Relaxed crystal structures

MgPo (Fm-3m), relaxed in r2SCAN+rVV10:
{"group": "Fm-3m", "cell": {"a": 6.106}, "sites": [["Mg", "4a", 0, 0, 0], ["Po", "4b", 0.5, 0.5, 0.5]]}
